Relaxed surfaces of AlPO4 (I41/amd)

Miller indices refer to the conventional cell with roughly a = 6.1 Å, c = 5.8 Å. A slab's termination, or an adsorbate's site, needn't be the most stable one. Unless it was free, the lattice is the bulk crystal's, which may come from another functional.

A (101) slab (6 Al, 24 O and 6 P atoms), relaxed in r2SCAN with the first 12 atoms held:
36
Lattice="5.1647 0 0 -1.6374 4.8982 0 0 0 25.4375" pbc="T T F"
Al 2.929 3.47 11.148
O 2.116 1.787 11.484
O -0.898 4.774 11.484
O -0.466 2.195 11.714
O 1.59 4.434 12.089
P 1.984 0.431 12.195
P -0.599 2.291 13.242
O 3.322 3.186 13.348
O 1.851 0.526 13.723
O 4.434 0.935 13.953
O 0.645 2.846 13.953
Al 1.984 4.15 14.289
O 2.933 1.939 6.863
O -0.783 3.951 6.863
O 0.285 1.654 6.993
Al 1.718 0.622 7.174
P 4.246 2.521 7.387
O 1.618 4.414 7.554
O 4.259 2.512 8.982
P 1.467 4.522 9.028
O 1.814 0.553 9.125
O 4.357 0.123 9.8
O 1.391 3.176 9.8
Al 0.363 1.598 10.063
Al 1.022 1.124 15.375
O 2.192 2.599 15.637
O 3.521 4.444 15.637
O -0.43 2.169 16.312
P 3.445 3.098 16.409
O 2.291 0.21 16.455
O 3.295 3.206 17.884
P 2.303 0.201 18.051
Al -0.334 2.1 18.264
O 1.1 1.067 18.444
O 3.617 0.783 18.574
O 0.531 3.669 18.574
